Relaxed crystal structures

Tl2Mg5Te8 (I-4m2), relaxed in r2SCAN+rVV10:
{"group": "I-4m2", "cell": {"a": 9.05, "c": 12.725}, "sites": [["Mg", "2b", 0, 0, 0.5], ["Mg", "8h", 0.2577, 0.7577, 0.25], ["Tl", "4f", 0, 0.5, 0.9777], ["Te", "8i", 0.2192, 0, 0.1196], ["Te", "8i", 0.2503, 0, 0.6262]]}

Mg6GeTe8 (Imm2), relaxed in r2SCAN+rVV10:
{"group": "Imm2", "cell": {"a": 8.925, "b": 9.165, "c": 12.292}, "sites": [["Mg", "2a", 0, 0, 0.5], ["Mg", "2b", 0, 0.5, 0.528], ["Mg", "8e", 0.2481, 0.225, 0.2578], ["Ge", "2b", 0, 0.5, 1.0008], ["Te", "4c", 0.2233, 0, 0.1185], ["Te", "4d", 0, 0.2499, 0.8999], ["Te", "4c", 0.2614, 0, 0.6352], ["Te", "4d", 0, 0.2569, 0.3889]]}

Mg6GeTe8 (P-42m), relaxed in r2SCAN+rVV10:
{"group": "P-42m", "cell": {"a": 6.479, "c": 12.038}, "sites": [["Ge", "1a", 0, 0, 0], ["Mg", "1c", 0, 0, 0.5], ["Mg", "1b", 0.5, 0.5, 0.5], ["Mg", "4m", 0, 0.5, 0.2355], ["Te", "4n", 0.2496, 0.2496, 0.1026], ["Te", "4n", 0.2519, 0.2519, 0.6325]]}

Mg3In2SnTe8 (P-4), relaxed in r2SCAN+rVV10:
{"group": "P-4", "cell": {"a": 6.312, "c": 12.407}, "sites": [["Sn", "1a", 0, 0, 0], ["Mg", "1d", 0.5, 0.5, 0.5], ["In", "2g", 0, 0.5, 0.2581], ["Mg", "2g", 0, 0.5, 0.7471], ["Te", "4h", 0.2682, 0.2716, 0.1126], ["Te", "4h", 0.7707, 0.766, 0.6156]]}

Mg4In4SnTe12 (C2), relaxed in r2SCAN+rVV10:
{"group": "I2", "cell": {"a": 6.31, "b": 37.213, "c": 6.31, "beta": 89.97}, "sites": [["Sn", "2a", 0, 0.0011, 0], ["In", "2a", 0, 0.3297, 0], ["Mg", "2a", 0, 0.6688, 0], ["In", "2b", 0.5, 0.0873, 0], ["In", "2b", 0.5, 0.4148, 0], ["In", "2b", 0.5, 0.7479, 0], ["Mg", "2b", 0.5, 0.2493, 0], ["Mg", "2b", 0.5, 0.5845, 0], ["Mg", "2b", 0.5, 0.916, 0], ["Te", "4c", 0.2733, 0.0376, 0.2681], ["Te", "4c", 0.2679, 0.9623, 0.7302], ["Te", "4c", 0.2668, 0.3715, 0.2705], ["Te", "4c", 0.2742, 0.2956, 0.7221], ["Te", "4c", 0.2699, 0.7048, 0.2732], ["Te", "4c", 0.2709, 0.6283, 0.7367]]}

AgMg4In4SnTe12 (C2), relaxed in r2SCAN+rVV10:
{"group": "I2", "cell": {"a": 6.364, "b": 38.073, "c": 6.377, "beta": 90.31}, "sites": [["Sn", "2a", 0, -0.0024, 0], ["Ag", "2a", 0, 0.5038, 0], ["In", "2a", 0, 0.3276, 0], ["Mg", "2a", 0, 0.6715, 0], ["In", "2b", 0.5, 0.0928, 0], ["In", "2b", 0.5, 0.4092, 0], ["In", "2b", 0.5, 0.7481, 0], ["Mg", "2b", 0.5, 0.2492, 0], ["Mg", "2b", 0.5, 0.5901, 0], ["Mg", "2b", 0.5, 0.9095, 0], ["Te", "4c", 0.2535, 0.0452, 0.2506], ["Te", "4c", 0.2736, 0.9546, 0.7282], ["Te", "4c", 0.2719, 0.367, 0.2723], ["Te", "4c", 0.2714, 0.2943, 0.725], ["Te", "4c", 0.2696, 0.7065, 0.2712], ["Te", "4c", 0.2696, 0.6326, 0.7373]]}

Mg4In4SiTe12 (C2), relaxed in r2SCAN+rVV10:
{"group": "I2", "cell": {"a": 6.339, "b": 36.31, "c": 6.339, "beta": 89.92}, "sites": [["Si", "2a", 0, 0.0008, 0], ["In", "2a", 0, 0.331, 0], ["Mg", "2a", 0, 0.6677, 0], ["In", "2b", 0.5, 0.0838, 0], ["In", "2b", 0.5, 0.4187, 0], ["In", "2b", 0.5, 0.748, 0], ["Mg", "2b", 0.5, 0.2493, 0], ["Mg", "2b", 0.5, 0.5815, 0], ["Mg", "2b", 0.5, 0.9193, 0], ["Te", "4c", 0.2503, 0.033, 0.2472], ["Te", "4c", 0.2484, 0.9669, 0.7516], ["Te", "4c", 0.264, 0.3744, 0.2664], ["Te", "4c", 0.2739, 0.2966, 0.7221], ["Te", "4c", 0.2702, 0.7041, 0.2728], ["Te", "4c", 0.2667, 0.6256, 0.7393]]}

Mg4In4SiTe12 (I-4), relaxed in r2SCAN+rVV10:
{"group": "I-4", "cell": {"a": 6.187, "c": 37.483}, "sites": [["Si", "2a", 0, 0, 0], ["Mg", "2b", 0, 0, 0.5], ["Mg", "2d", 0, 0.5, 0.75], ["Mg", "4f", 0, 0.5, 0.0806], ["In", "4e", 0, 0, 0.1634], ["In", "4e", 0, 0, 0.3332], ["Te", "8g", 0.251, 0.2076, 0.0413], ["Te", "8g", 0.2674, 0.2191, 0.3813], ["Te", "8g", 0.2786, 0.2313, 0.7116]]}

Mg4In4SiTe12 (P3), relaxed in r2SCAN+rVV10:
{"group": "P3", "cell": {"a": 7.528, "c": 14.273}, "sites": [["Si", "1a", 0, 0, 0.2114], ["Mg", "1b", "1/3", "2/3", 0.2052], ["In", "1c", "2/3", "1/3", 0.2133], ["Te", "3d", 0.3063, 0.0069, 0.1263], ["Te", "1a", 0, 0, 0.3836], ["Te", "1b", "1/3", "2/3", 0.3914], ["Te", "1c", "2/3", "1/3", 0.4017], ["Mg", "3d", 0.6515, -0.0128, 0.4985], ["Te", "3d", 0.3305, 0.006, 0.6019], ["In", "3d", 0.3305, 0.0007, 0.7912], ["Te", "1a", 0, 0, 0.8868], ["Te", "1b", "1/3", "2/3", 0.8842], ["Te", "1c", "2/3", "1/3", 0.885]]}

TlMg3In5Te12 (I-4), relaxed in r2SCAN+rVV10:
{"group": "I-4", "cell": {"a": 6.271, "c": 37.665}, "sites": [["Tl", "2a", 0, 0, 0], ["In", "4e", 0, 0, 0.3331], ["In", "4f", 0, 0.5, 0.0842], ["In", "2d", 0, 0.5, 0.75], ["Mg", "2c", 0, 0.5, 0.25], ["Mg", "4f", 0, 0.5, 0.584], ["Te", "8g", 0.279, 0.2796, 0.0391], ["Te", "8g", 0.2745, 0.2736, 0.3707], ["Te", "8g", 0.2731, 0.2725, 0.7049]]}

KMg3In5Te12 (P1), relaxed in r2SCAN+rVV10:
{"group": "P1", "cell": {"a": 6.108, "b": 6.12, "c": 20.712, "alpha": 87.19, "beta": 81.99, "gamma": 90}, "sites": [["K", "1a", 0, 0, 0], ["Mg", "1a", 0.0534, 0.7619, 0.5009], ["Mg", "1a", 0.4101, 0.2104, 0.814], ["Mg", "1a", 0.6978, 0.3145, 0.1884], ["In", "1a", 0.1267, 0.2878, 0.3427], ["In", "1a", 0.2056, 0.8126, 0.1892], ["In", "1a", 0.4768, 0.7363, 0.6591], ["In", "1a", 0.5531, 0.2622, 0.501], ["In", "1a", 0.9047, 0.7058, 0.8124], ["Te", "1a", 0.0422, 0.5248, 0.1055], ["Te", "1a", 0.1645, 0.008, 0.7286], ["Te", "1a", 0.168, 0.4984, 0.8975], ["Te", "1a", 0.236, 0.4733, 0.5861], ["Te", "1a", 0.3677, 0.0003, 0.4158], ["Te", "1a", 0.4392, 0.1289, 0.1028], ["Te", "1a", 0.4456, 0.5808, 0.2753], ["Te", "1a", 0.5664, 0.8926, 0.8983], ["Te", "1a", 0.7284, 0.4393, 0.7264], ["Te", "1a", 0.7888, 0.0216, 0.5861], ["Te", "1a", 0.8189, 0.5524, 0.4158], ["Te", "1a", 0.8777, 0.0172, 0.2736]]}

TlMg3In5Te12 (C2), relaxed in r2SCAN+rVV10:
{"group": "I2", "cell": {"a": 18.83, "b": 12.547, "c": 6.27, "beta": 90}, "sites": [["Tl", "2a", 0, -0.0001, 0], ["In", "4c", 0.3327, -0.0001, 0], ["In", "4c", 0.1671, 0.251, 0.002], ["In", "2b", 0.5, 0.2474, 0], ["Mg", "4c", 0.1668, 0.7488, -0.0012], ["Mg", "2b", 0.5, 0.7524, 0], ["Te", "4c", 0.0926, 0.117, 0.28], ["Te", "4c", 0.4239, 0.1127, 0.2744], ["Te", "4c", 0.7585, 0.1141, 0.2722], ["Te", "4c", 0.0926, 0.8828, 0.7202], ["Te", "4c", 0.4237, 0.8867, 0.7261], ["Te", "4c", 0.7588, 0.886, 0.7282]]}
